Relaxed structures from a DFT study of interstitial Cu at the I1 stacking fault on (0001) in ZnO (P63mc)

They can include metastable forms and reference structures, such as a clean host or a free molecule. Learned potentials proposed many of the starting structures, and made any amorphous part.

A guest at one site (CuO108Zn108, charge +1), relaxed in r2SCAN:
217
Lattice="9.7068 -5.6042 0 0 11.2085 0 -1.6178 0.934 23.4646" pbc="T T T"
Zn 8.047 -2.777 0
Zn 4.895 2.827 0
Zn 1.618 8.358 0
Zn 3.369 -0.076 0.098
Zn 1.618 2.957 0.098
Zn 9.573 5.528 0.098
O 4.855 -2.802 1.965
O 8.088 -2.801 1.965
O 3.245 -0.005 2.014
O 6.472 -0.001 1.965
O 1.618 2.814 2.014
O 4.854 2.803 1.966
O 8.087 2.803 1.965
O 0.001 5.606 1.965
O 3.234 5.606 1.965
O 6.47 5.603 1.965
O 1.618 8.405 1.966
O -0.01 11.203 2.014
Zn 4.881 -0.95 2.644
Zn 8.092 -0.932 2.614
Zn -0.013 1.876 2.632
Zn 3.248 1.876 2.632
Zn 6.471 1.865 2.614
Zn 1.618 4.703 2.644
Zn 4.85 4.673 2.614
Zn 8.061 4.654 2.643
Zn -0.004 7.474 2.614
Zn 3.239 7.474 2.614
Zn 6.471 7.469 2.614
Zn 1.618 10.26 2.632
O 6.471 -3.737 4.58
O 4.857 -0.936 4.599
O 8.09 -0.934 4.58
O -0.002 1.869 4.591
O 3.237 1.869 4.592
O 6.471 1.868 4.58
O 1.618 4.675 4.599
O 4.853 4.671 4.58
O 8.085 4.668 4.599
O -0.001 7.473 4.58
O 3.236 7.473 4.58
O 1.618 10.273 4.592
Zn 8.085 -2.8 5.227
Zn -0.001 0 5.229
Zn 3.236 0 5.229
Zn 6.476 0.003 5.229
Zn 1.617 2.803 5.229
Zn 4.857 2.804 5.227
Zn 8.089 2.797 5.229
Zn -0.005 5.607 5.229
Zn 3.24 5.608 5.229
Zn 6.466 5.607 5.229
Zn 1.618 8.402 5.227
Zn 4.854 8.401 5.229
O 8.088 -2.802 7.193
O -0.001 0.001 7.196
O 3.235 0 7.196
O 6.473 0 7.195
O 1.617 2.802 7.196
O 4.854 2.803 7.193
O 8.089 2.801 7.195
O -0.002 5.604 7.195
O 3.236 5.605 7.195
O 6.47 5.605 7.195
O 1.617 8.405 7.193
O 4.854 8.405 7.195
Zn 6.472 -3.736 7.83
Zn 1.617 -0.934 7.827
Zn 4.854 -0.934 7.826
Zn 8.089 -0.935 7.83
Zn -0.001 1.868 7.829
Zn 3.235 1.869 7.827
Zn 6.471 1.868 7.829
Zn 1.618 4.67 7.827
Zn 4.853 4.67 7.829
Zn 8.088 4.67 7.827
Zn 0 7.472 7.829
Zn 3.235 7.473 7.829
O 6.472 -3.735 9.8
O 1.616 -0.934 9.799
O 4.852 -0.933 9.797
O 8.089 -0.935 9.8
O 0 1.868 9.801
O 3.235 1.869 9.799
O 6.471 1.868 9.8
O 1.618 4.669 9.798
O 4.855 4.671 9.799
O 8.09 4.67 9.798
O 0 7.471 9.799
O 3.235 7.473 9.8
Zn 4.854 -2.801 10.425
Zn 8.09 -2.802 10.432
Zn 0 0 10.429
Zn 3.234 0.001 10.424
Zn 6.47 -0.001 10.425
Zn 1.617 2.802 10.429
Zn 4.853 2.803 10.426
Zn 8.09 2.802 10.425
Zn 0 5.602 10.426
Zn 3.236 5.604 10.425
Zn 6.473 5.605 10.426
Zn 1.617 8.407 10.426
O 4.854 -2.801 12.406
O 8.09 -2.802 12.413
O 0 0.001 12.411
O 3.233 0.002 12.406
O 6.47 -0.001 12.406
O 1.617 2.802 12.411
O 4.853 2.803 12.407
O 8.09 2.802 12.406
O 0 5.601 12.407
O 3.236 5.603 12.406
O 6.474 5.606 12.407
O 1.616 8.407 12.407
Zn 8.09 -4.67 13.034
Zn 3.235 -1.867 13.022
Zn 6.471 -1.868 13.029
Zn 1.617 0.934 13.033
Zn 4.852 0.934 13.022
Zn 8.089 0.933 13.022
Zn 0 3.736 13.034
Zn 3.235 3.736 13.029
Zn 6.472 3.737 13.022
Zn 1.617 6.538 13.022
Zn 4.854 6.539 13.022
Zn 0 9.341 13.029
O 8.09 -4.67 15.017
O 3.235 -1.866 15.002
O 6.471 -1.868 15.011
O 1.617 0.935 15.017
O 4.852 0.934 15.002
O 8.09 0.933 15.002
O 0 3.735 15.017
O 3.236 3.736 15.011
O 6.472 3.738 15.002
O 1.617 6.537 15.002
O 4.855 6.538 15.002
O 0 9.34 15.011
Zn 8.086 -2.801 15.625
Zn 3.239 -0.002 15.619
Zn 6.47 0.005 15.614
Zn 1.62 2.804 15.625
Zn 4.857 2.801 15.614
Zn 8.085 2.8 15.614
Zn 0 5.609 15.62
Zn 3.236 5.609 15.614
Zn 6.467 5.602 15.62
Zn 1.621 8.404 15.614
Zn 4.849 8.405 15.614
Zn 0 11.206 15.625
O 8.082 -2.798 17.619
O 3.24 -0.002 17.605
O 6.468 0.009 17.597
O 1.625 2.806 17.619
O 4.863 2.8 17.597
O 8.083 2.796 17.597
O 0 5.609 17.605
O 3.238 5.614 17.597
O 6.467 5.602 17.605
O 1.624 8.4 17.597
O 4.844 8.405 17.597
O 0 11.201 17.619
Zn 6.449 -1.855 18.189
Zn 1.625 0.93 18.2
Zn 4.853 0.938 18.219
Zn 8.086 0.932 18.219
Zn 0 3.745 18.2
Zn 3.258 3.749 18.189
Zn 6.475 3.735 18.219
Zn 1.621 6.537 18.219
Zn 4.854 6.542 18.219
Zn 8.082 6.535 18.2
Zn 0 9.316 18.189
Zn 3.232 9.339 18.219
O 6.423 -1.84 20.182
O 1.62 0.933 20.202
O 4.845 0.944 20.205
O 8.085 0.923 20.205
O 0 3.739 20.201
O 6.484 3.739 20.205
O 3.284 3.764 20.182
O 1.622 6.527 20.205
O 4.861 6.548 20.205
O 8.087 6.537 20.201
O 0 9.285 20.182
O 3.223 9.343 20.205
Zn 8.015 -2.759 20.722
Zn 1.692 2.845 20.722
Zn 0 11.123 20.722
Zn 3.242 -0.003 20.823
Zn 6.459 0.018 20.831
Zn 4.875 2.804 20.831
Zn 8.08 2.783 20.831
Zn 0 5.612 20.823
Zn 3.248 5.623 20.831
Zn 6.465 5.601 20.823
Zn 1.627 8.387 20.831
Zn 4.832 8.408 20.831
Cu -0.001 1.868 22.224
O 8.053 -2.78 22.819
O 3.277 -0.023 22.807
O 6.479 0.004 22.811
O 1.654 2.824 22.819
O 4.852 2.794 22.811
O 8.082 2.808 22.811
O 3.227 5.608 22.811
O 6.43 5.581 22.807
O 0 5.653 22.807
O 1.625 8.412 22.811
O 4.855 8.398 22.811
O 0 11.167 22.819
Zn 4.877 0.938 23.459
Zn 8.075 0.953 23.459
Zn 6.462 3.715 23.459
Zn 4.83 6.542 23.459
Zn 1.632 6.557 23.459
Zn 3.244 9.32 23.459

A guest at one site (CuO108Zn108, charge +1), relaxed in r2SCAN:
217
Lattice="9.7068 -5.6042 0 0 11.2085 0 -1.6178 0.934 23.4646" pbc="T T T"
O 8.089 -2.802 1.969
O 3.238 0 1.965
O 6.471 -0.003 1.957
O 1.618 2.801 1.975
O 4.853 2.802 1.967
O 8.092 2.799 1.961
O 0.002 5.604 1.966
O 3.233 5.603 1.964
O 6.47 5.602 1.959
O 1.618 8.401 1.964
O 4.85 8.403 1.962
O -0.002 11.208 1.966
Zn 4.857 -0.938 2.574
Zn 8.089 -0.93 2.576
Zn -0.002 1.866 2.584
Zn 3.238 1.866 2.583
Zn 6.474 1.864 2.57
Zn 1.618 4.672 2.585
Zn 4.852 4.673 2.576
Zn 8.085 4.666 2.573
Zn 0 7.47 2.584
Zn 3.235 7.47 2.584
Zn 6.467 7.468 2.571
Zn 1.618 10.27 2.567
O 6.477 1.863 4.55
O 1.618 10.267 4.547
O 4.863 -0.939 4.554
O 8.09 -0.923 4.558
O -0.006 1.866 4.572
O 3.241 1.866 4.572
O 1.618 4.674 4.57
O 4.852 4.681 4.557
O 8.079 4.665 4.554
O 0.001 7.471 4.565
O 3.235 7.471 4.565
O 6.465 7.468 4.55
Zn 8.07 -2.792 5.143
Zn 3.238 -0.018 5.148
Zn 4.872 2.812 5.143
Zn -0.003 11.19 5.148
Zn 6.47 0.003 5.177
Zn 1.618 2.804 5.156
Zn 8.087 2.8 5.172
Zn -0.002 5.607 5.183
Zn 3.237 5.607 5.183
Zn 6.472 5.607 5.176
Zn 1.618 8.405 5.172
Zn 4.855 8.404 5.172
O 8.052 -2.777 7.131
O 3.239 -0.025 7.134
O 4.89 2.827 7.131
O -0.004 11.183 7.134
O 6.466 0.008 7.162
O 1.618 2.795 7.158
O 8.087 2.799 7.153
O 0 5.605 7.174
O 3.235 5.605 7.174
O 6.476 5.612 7.162
O 1.618 8.409 7.157
O 4.854 8.403 7.154
Zn -0.067 1.856 7.65
Zn 3.302 1.856 7.651
Zn 4.858 -0.942 7.771
Zn 8.08 -0.924 7.773
Zn 6.48 1.87 7.785
Zn 1.618 4.662 7.76
Zn 4.862 4.68 7.773
Zn 8.084 4.662 7.771
Zn 0 7.483 7.763
Zn 3.235 7.483 7.763
Zn 6.462 7.474 7.785
Zn 1.618 10.272 7.771
O -0.188 1.74 9.681
Cu 1.618 1.698 9.681
O 3.423 1.74 9.681
O 4.905 -0.97 9.755
O 1.618 -0.925 9.769
O 8.095 -0.935 9.766
O 6.47 1.857 9.77
O 8.037 4.634 9.755
O 4.847 4.669 9.766
O 1.618 4.921 9.751
O -0.017 7.547 9.751
O 3.252 7.547 9.751
O 6.472 7.461 9.769
Zn 4.887 -2.806 10.416
Zn 8.056 -2.784 10.418
Zn 3.312 -0.122 10.449
Zn 6.474 0.003 10.405
Zn 4.887 2.821 10.419
Zn 8.055 2.799 10.416
Zn 6.469 5.607 10.405
Zn -0.106 5.733 10.39
Zn 3.342 5.733 10.39
Zn 1.618 8.412 10.403
Zn -0.076 11.086 10.449
Zn 1.618 3.57 10.972
O 8.081 -2.809 12.396
O 3.242 -0.013 12.406
O 6.476 -0.011 12.388
O 4.861 2.795 12.396
O 8.097 2.787 12.395
O 0.006 5.573 12.375
O 3.229 5.573 12.375
O 6.466 5.593 12.388
O 1.618 8.389 12.386
O 4.845 8.391 12.395
O -0.007 11.195 12.406
O 1.618 2.864 12.656
Zn 6.45 -1.875 13.039
Zn 1.618 0.903 13.033
Zn 4.865 0.924 13.044
Zn 8.086 0.926 13.04
Zn 6.492 3.729 13.04
Zn 1.618 6.528 13.039
Zn 4.856 6.53 13.04
Zn 8.077 6.528 13.044
Zn 0.006 9.318 13.048
Zn 3.229 9.318 13.048
Zn -0.122 3.767 13.178
Zn 3.358 3.767 13.178
O 6.468 -1.876 15.005
O 1.618 0.927 15.005
O 4.858 0.929 15.009
O 8.093 0.927 15.004
O 6.474 3.728 15.006
O 1.618 6.529 15.004
O 4.849 6.531 15.004
O 8.084 6.533 15.009
O 0.002 9.334 15.01
O 3.234 9.334 15.01
O -0.025 3.74 15.101
O 3.26 3.741 15.101
Zn 3.236 -0.004 15.65
Zn -0.001 11.204 15.649
Zn 8.058 -2.824 15.691
Zn 6.475 -0.01 15.652
Zn 1.617 2.788 15.661
Zn 4.884 2.78 15.691
Zn 8.092 2.796 15.651
Zn 0.001 5.625 15.689
Zn 3.234 5.626 15.69
Zn 6.467 5.595 15.652
Zn 1.617 8.401 15.653
Zn 4.851 8.401 15.652
O 8.081 -2.811 17.647
O 3.236 -0.005 17.616
O 6.472 -0.006 17.618
O 1.617 2.796 17.63
O 4.861 2.793 17.648
O 8.089 2.797 17.617
O 0 5.608 17.646
O 3.235 5.609 17.646
O 6.47 5.599 17.618
O 1.618 8.401 17.618
O 4.854 8.402 17.617
O -0.001 11.204 17.616
Zn 6.464 -1.869 18.268
Zn 1.617 0.927 18.258
Zn 4.853 0.921 18.265
Zn 8.082 0.934 18.266
Zn 0 3.731 18.26
Zn 3.235 3.731 18.26
Zn 6.479 3.735 18.267
Zn 1.617 6.542 18.278
Zn 4.861 6.538 18.267
Zn 8.09 6.525 18.266
Zn 0 9.337 18.254
Zn 3.235 9.336 18.254
O 6.469 -1.871 20.234
O 1.617 0.93 20.227
O 4.854 0.928 20.232
O 8.087 0.931 20.233
O -0.001 3.732 20.231
O 3.235 3.732 20.23
O 6.474 3.734 20.233
O 1.617 6.537 20.242
O 4.855 6.536 20.234
O 8.089 6.533 20.233
O 0 9.338 20.223
O 3.235 9.337 20.223
Zn 8.089 -2.806 20.858
Zn 3.234 -0.005 20.856
Zn 6.471 -0.004 20.864
Zn 1.617 2.798 20.858
Zn 4.853 2.798 20.854
Zn 8.092 2.8 20.859
Zn -0.002 5.599 20.861
Zn 3.237 5.599 20.858
Zn 6.472 5.601 20.862
Zn 1.617 8.407 20.858
Zn 4.851 8.405 20.86
Zn 0.001 11.204 20.86
O 4.853 -2.803 22.832
O 8.09 -2.804 22.833
O 3.234 -0.003 22.828
O 6.473 -0.003 22.834
O 1.616 2.8 22.832
O 4.852 2.801 22.828
O 8.09 2.799 22.83
O -0.001 5.6 22.834
O 3.235 5.601 22.831
O 6.472 5.602 22.833
O 1.617 8.404 22.829
O 0 11.205 22.833
Zn 4.852 0.932 23.446
Zn 6.472 3.732 23.449
Zn 4.853 6.536 23.447
Zn 6.472 -1.871 23.455
Zn 1.619 0.933 23.452
Zn 0 3.733 23.459
Zn 3.235 3.734 23.453
Zn -1.616 6.536 23.454
Zn 1.617 6.536 23.451
Zn 0 9.336 23.453
Zn 3.234 9.338 23.451
Zn -1.618 12.141 23.453

A guest at one site (CuO108Zn108, charge +1), relaxed in r2SCAN:
217
Lattice="9.7068 -5.6042 0 0 11.2085 0 -1.6178 0.934 23.4646" pbc="T T T"
Zn 4.858 -2.799 0.011
Zn 8.093 -2.799 0.009
Zn 0.003 0.002 0.009
Zn 3.241 0.002 0.009
Zn 6.475 0.002 0.011
Zn 1.622 2.805 0.009
Zn 4.858 2.805 0.008
Zn 8.094 2.805 0.011
Zn 0.004 5.606 0.012
Zn 3.239 5.606 0.011
Zn 6.476 5.607 0.012
Zn 1.622 8.408 0.008
O 4.858 -2.8 1.982
O 8.093 -2.8 1.98
O 0.004 0.003 1.981
O 3.24 0.002 1.98
O 6.475 0.002 1.982
O 1.621 2.805 1.981
O 4.857 2.805 1.979
O 8.093 2.805 1.982
O 0.004 5.607 1.982
O 3.239 5.606 1.982
O 6.475 5.607 1.982
O 1.621 8.409 1.979
Zn 6.476 -3.734 2.607
Zn 1.622 -0.931 2.606
Zn 4.857 -0.932 2.607
Zn 8.093 -0.932 2.607
Zn 0.004 1.871 2.607
Zn 3.239 1.87 2.606
Zn 6.475 1.871 2.605
Zn 1.621 4.672 2.608
Zn 4.857 4.672 2.607
Zn 8.093 4.673 2.608
Zn 0.004 7.475 2.607
Zn 3.239 7.475 2.605
O 6.476 -3.734 4.583
O 1.622 -0.931 4.582
O 4.858 -0.932 4.583
O 8.094 -0.932 4.583
O 0.004 1.871 4.584
O 3.239 1.87 4.582
O 6.475 1.871 4.58
O 1.621 4.672 4.584
O 4.857 4.672 4.583
O 8.093 4.674 4.584
O 0.004 7.476 4.583
O 3.24 7.475 4.58
Zn 4.857 -2.801 5.199
Zn 8.093 -2.799 5.202
Zn 0.004 0.002 5.202
Zn 3.24 0.002 5.201
Zn 6.476 0.004 5.199
Zn 1.622 2.805 5.202
Zn 4.858 2.803 5.199
Zn 8.092 2.805 5.199
Zn 0.004 5.608 5.202
Zn 3.239 5.608 5.199
Zn 6.474 5.606 5.202
Zn 1.623 8.409 5.199
O 4.857 -2.803 7.179
O 8.093 -2.799 7.184
O 0.004 0.002 7.184
O 3.243 0.001 7.183
O 6.478 0.005 7.179
O 1.623 2.805 7.184
O 4.858 2.801 7.179
O 8.09 2.806 7.179
O 0.004 5.611 7.184
O 3.237 5.609 7.179
O 6.472 5.605 7.184
O 1.625 8.41 7.179
Zn 6.474 -3.735 7.792
Zn 1.624 -0.932 7.792
Zn 4.864 -0.935 7.788
Zn 8.093 -0.929 7.792
Zn 0.004 1.871 7.791
Zn 3.242 1.869 7.792
Zn 6.475 1.871 7.798
Zn 1.622 4.675 7.792
Zn 4.851 4.669 7.788
Zn 8.091 4.672 7.792
Zn 0.004 7.483 7.788
Zn 3.24 7.475 7.798
O 6.476 -3.739 9.779
O 1.628 -0.928 9.779
O 4.876 -0.942 9.772
O 8.099 -0.928 9.779
O 0.005 1.871 9.779
O 3.24 1.865 9.779
O 6.476 1.871 9.783
O 1.617 4.676 9.778
O 4.84 4.662 9.772
O 8.089 4.677 9.779
O 0.005 7.496 9.772
O 3.24 7.475 9.783
Zn 4.86 -2.805 10.396
Zn 8.09 -2.797 10.372
Zn 0.005 -0.001 10.372
Zn 3.262 -0.009 10.364
Zn 6.482 0.004 10.396
Zn 1.626 2.807 10.372
Zn 4.856 2.799 10.396
Zn 8.09 2.81 10.396
Zn 0.005 5.632 10.364
Zn 3.234 5.608 10.396
Zn 6.454 5.595 10.364
Zn 1.626 8.414 10.396
O 4.867 -2.809 12.387
O 8.093 -2.799 12.38
O 0.005 0.002 12.38
O 3.288 -0.024 12.363
O 6.489 0 12.387
O 1.624 2.806 12.38
O 4.85 2.796 12.387
O 8.09 2.817 12.387
O 3.228 5.604 12.387
O 6.429 5.58 12.363
O 0.005 5.662 12.363
O 1.627 8.421 12.387
Zn 1.697 0.894 12.907
Zn 0.005 3.825 12.907
Zn 8.019 6.498 12.907
Zn 6.472 -1.862 13.005
Zn 4.88 0.935 13.013
Zn 8.085 0.957 13.013
Zn 3.245 3.742 13.005
Zn 6.464 3.721 13.013
Zn 4.837 6.539 13.013
Zn 1.632 6.561 13.013
Zn 0.005 9.338 13.005
Zn 3.253 9.326 13.013
Cu 0.005 1.871 14.409
O 6.435 -1.842 14.989
O 1.659 0.916 15.002
O 4.857 0.945 14.993
O 8.087 0.932 14.993
O 6.484 3.736 14.993
O 0.005 3.781 15.002
O 3.281 3.763 14.989
O 1.629 6.536 14.993
O 4.86 6.55 14.993
O 8.057 6.52 15.001
O 0.005 9.296 14.989
O 3.232 9.34 14.993
Zn 3.283 -0.021 15.647
Zn 6.467 0.024 15.641
Zn 4.881 2.802 15.641
Zn 8.08 2.787 15.641
Zn 3.249 5.629 15.641
Zn 6.434 5.583 15.647
Zn 0.005 5.656 15.647
Zn 1.637 8.391 15.641
Zn 4.835 8.406 15.641
Zn 7.96 -2.722 15.746
Zn 1.757 2.882 15.746
Zn 0.005 11.057 15.746
O 4.858 -2.798 17.611
O 3.241 0.002 17.612
O 6.474 0.003 17.611
O 4.859 2.806 17.611
O 8.095 2.804 17.611
O 0.005 5.608 17.612
O 3.242 5.607 17.611
O 6.475 5.607 17.612
O 1.622 8.408 17.611
O 8.084 -2.794 17.661
O 1.632 2.81 17.661
O 0.005 11.2 17.661
Zn 3.237 -1.868 18.261
Zn 6.448 -1.849 18.29
Zn 1.635 0.93 18.279
Zn 4.859 0.941 18.261
Zn 8.09 0.935 18.26
Zn 6.479 3.737 18.26
Zn 0.005 3.754 18.279
Zn 3.269 3.755 18.29
Zn 1.626 6.54 18.261
Zn 4.858 6.545 18.26
Zn 8.081 6.534 18.279
Zn 0.005 9.311 18.29
O 8.092 -4.668 20.239
O 3.239 -1.866 20.226
O 6.471 -1.863 20.245
O 1.624 0.936 20.239
O 4.858 0.937 20.226
O 8.093 0.936 20.226
O 0.004 3.74 20.239
O 3.244 3.741 20.245
O 6.476 3.738 20.226
O 1.623 6.54 20.226
O 4.858 6.541 20.226
O 0.004 9.338 20.245
Zn 4.853 -2.802 20.876
Zn 8.092 -2.799 20.876
Zn 0.004 0.002 20.876
Zn 3.244 0 20.873
Zn 6.475 0.008 20.876
Zn 1.623 2.805 20.876
Zn 4.863 2.802 20.876
Zn 8.088 2.801 20.875
Zn 0.004 5.611 20.873
Zn 3.24 5.613 20.875
Zn 6.472 5.605 20.873
Zn 1.627 8.406 20.876
O 4.857 -2.8 22.841
O 8.093 -2.799 22.842
O 0.004 0.002 22.842
O 3.241 0.002 22.839
O 6.475 0.004 22.841
O 1.622 2.805 22.842
O 4.859 2.804 22.842
O 8.092 2.804 22.841
O 0.004 5.608 22.84
O 3.24 5.608 22.841
O 6.474 5.606 22.84
O 1.623 8.408 22.842

A guest at one site (CuO108Zn108, charge +1), relaxed in r2SCAN:
217
Lattice="9.7068 -5.6042 0 0 11.2085 0 -1.6178 0.934 23.4646" pbc="T T T"
Zn 0.001 0.001 0.001
Zn 3.235 0.001 0.001
Zn 1.618 2.802 0.001
O 4.853 -2.8 1.969
O 8.089 -2.801 1.978
O 0.001 0.001 1.985
O 3.235 0.001 1.984
O 6.47 0.001 1.969
O 1.618 2.802 1.985
O 4.853 2.803 1.978
O 8.09 2.804 1.969
O 0.001 5.604 1.97
O 3.235 5.604 1.969
O 6.473 5.605 1.97
O 1.618 8.407 1.978
Zn 4.857 -0.935 2.587
Zn 8.088 -0.929 2.582
Zn -0.002 1.87 2.593
Zn 3.238 1.87 2.593
Zn 6.475 1.867 2.582
Zn 1.618 4.675 2.587
Zn 4.854 4.675 2.582
Zn 8.086 4.669 2.587
Zn -0.003 7.471 2.582
Zn 3.239 7.471 2.582
Zn 6.467 7.472 2.582
Zn 1.618 10.273 2.593
O 4.857 -0.935 4.573
O 8.086 -0.924 4.565
O -0.006 1.873 4.586
O 3.242 1.873 4.586
O 6.48 1.867 4.565
O 1.618 4.676 4.573
O 4.856 4.68 4.565
O 8.085 4.669 4.573
O -0.006 7.466 4.565
O 3.242 7.467 4.565
O 6.462 7.471 4.565
O 1.618 10.268 4.586
Zn 8.068 -2.789 5.157
Zn 3.242 -0.003 5.169
Zn 6.471 0.005 5.187
Zn 1.618 2.811 5.169
Zn 4.875 2.815 5.156
Zn 8.093 2.801 5.187
Zn -0.003 5.603 5.187
Zn 3.239 5.603 5.187
Zn 6.472 5.609 5.187
Zn 1.618 8.383 5.157
Zn 4.85 8.406 5.187
Zn -0.007 11.205 5.169
O 8.042 -2.774 7.149
O 4.9 2.83 7.149
O 1.618 8.353 7.149
O 3.238 0 7.17
O 6.463 0.01 7.173
O 1.618 2.806 7.17
O 8.101 2.805 7.173
O -0.004 5.593 7.173
O 3.24 5.593 7.173
O 6.479 5.615 7.173
O 4.841 8.409 7.173
O -0.002 11.208 7.17
Zn -0.073 1.911 7.693
Zn 3.309 1.911 7.692
Zn 1.618 10.191 7.693
Zn 4.859 -0.937 7.791
Zn 8.077 -0.916 7.797
Zn 6.492 1.871 7.798
Zn 1.618 4.678 7.791
Zn 4.865 4.688 7.798
Zn 8.083 4.668 7.791
Zn -0.009 7.454 7.798
Zn 3.244 7.454 7.798
Zn 6.451 7.475 7.797
Cu 1.619 0.935 9.209
O 4.897 -0.958 9.775
O 8.097 -0.93 9.778
O -0.038 1.891 9.785
O 3.275 1.892 9.785
O 6.47 1.862 9.778
O 8.046 4.646 9.775
O 1.618 4.721 9.775
O 4.847 4.674 9.778
O -0.005 7.478 9.778
O 3.242 7.478 9.778
O 6.473 7.466 9.778
O 1.618 10.231 9.785
Zn 8.047 -2.776 10.436
Zn 6.496 0.006 10.427
Zn 4.897 2.828 10.437
Zn 8.082 2.78 10.427
Zn -0.016 5.624 10.427
Zn 3.252 5.624 10.427
Zn 6.447 5.611 10.427
Zn 1.618 8.358 10.437
Zn 4.861 8.384 10.427
Zn 3.373 -0.078 10.533
Zn 1.618 2.962 10.533
Zn -0.137 11.13 10.533
O 4.851 -2.801 12.402
O 8.086 -2.799 12.406
O 6.47 0.003 12.402
O 4.857 2.805 12.407
O 8.091 2.803 12.402
O -0.001 5.604 12.402
O 3.237 5.604 12.402
O 6.472 5.607 12.402
O 1.618 8.403 12.407
O 3.244 -0.004 12.451
O 1.618 2.813 12.451
O -0.008 11.205 12.451
Zn 8.068 -4.656 13.074
Zn 6.464 -1.863 13.053
Zn 1.618 0.935 13.066
Zn 4.875 0.948 13.075
Zn 8.089 0.935 13.052
Zn -0.022 3.749 13.074
Zn 3.258 3.749 13.074
Zn 6.479 3.742 13.053
Zn 1.618 6.53 13.053
Zn 4.853 6.539 13.052
Zn 0.001 9.316 13.074
Zn 3.235 9.316 13.075
O 8.086 -4.667 15.032
O 6.47 -1.867 15.018
O 1.618 0.935 15.028
O 4.856 0.937 15.033
O 8.089 0.935 15.017
O -0.004 3.738 15.032
O 3.239 3.738 15.033
O 6.472 3.738 15.018
O 1.618 6.538 15.018
O 4.853 6.539 15.017
O 0 9.338 15.033
O 3.235 9.338 15.033
Zn 4.857 -2.804 15.666
Zn 8.084 -2.799 15.671
Zn -0.001 0 15.666
Zn 3.236 0 15.666
Zn 6.475 -0.001 15.666
Zn 1.618 2.804 15.666
Zn 4.858 2.806 15.671
Zn 8.085 2.8 15.666
Zn 0 5.609 15.666
Zn 3.236 5.61 15.666
Zn 6.467 5.603 15.666
Zn 1.618 8.402 15.671
O 4.855 -2.802 17.633
O 8.088 -2.801 17.636
O 0 0.001 17.633
O 3.235 0.001 17.633
O 6.472 0 17.633
O 1.617 2.803 17.633
O 4.855 2.804 17.637
O 8.088 2.802 17.633
O 0 5.606 17.633
O 3.236 5.606 17.633
O 6.471 5.605 17.633
O 1.618 8.406 17.637
Zn 8.089 -4.669 18.267
Zn 3.236 -1.867 18.266
Zn 6.471 -1.867 18.269
Zn 1.617 0.935 18.267
Zn 4.854 0.934 18.266
Zn 8.089 0.935 18.268
Zn 0 3.737 18.267
Zn 3.235 3.737 18.266
Zn 6.472 3.738 18.269
Zn 1.618 6.538 18.269
Zn 4.854 6.539 18.268
Zn -0.001 9.342 18.266
O 8.09 -4.669 20.239
O 3.236 -1.867 20.237
O 6.472 -1.868 20.24
O 1.617 0.936 20.238
O 4.853 0.935 20.237
O 8.089 0.935 20.239
O 0 3.736 20.239
O 3.234 3.736 20.238
O 6.471 3.738 20.24
O 1.617 6.539 20.24
O 4.854 6.539 20.239
O 0 9.343 20.238
Zn 4.853 -2.801 20.864
Zn 8.09 -2.802 20.868
Zn 0 0.002 20.867
Zn 3.234 0.002 20.863
Zn 6.471 0.001 20.864
Zn 1.617 2.803 20.867
Zn 4.852 2.803 20.862
Zn 8.09 2.803 20.864
Zn 0 5.603 20.864
Zn 3.236 5.604 20.864
Zn 6.473 5.606 20.864
Zn 1.617 8.408 20.862
O 4.854 -2.8 22.839
O 8.09 -2.802 22.845
O 0 0.002 22.844
O 3.233 0.003 22.839
O 6.471 0 22.839
O 1.617 2.803 22.844
O 4.853 2.804 22.838
O 8.09 2.803 22.839
O 0 5.602 22.84
O 3.236 5.604 22.839
O 6.474 5.607 22.84
O 1.617 8.408 22.838
Zn 3.235 -1.866 23.454
Zn 6.471 -1.867 23.461
Zn 4.852 0.935 23.454
Zn 3.236 3.737 23.461
Zn 6.472 3.738 23.454
Zn -1.617 6.538 23.455
Zn 1.618 6.539 23.454
Zn 4.854 6.539 23.455
Zn 0 9.341 23.461
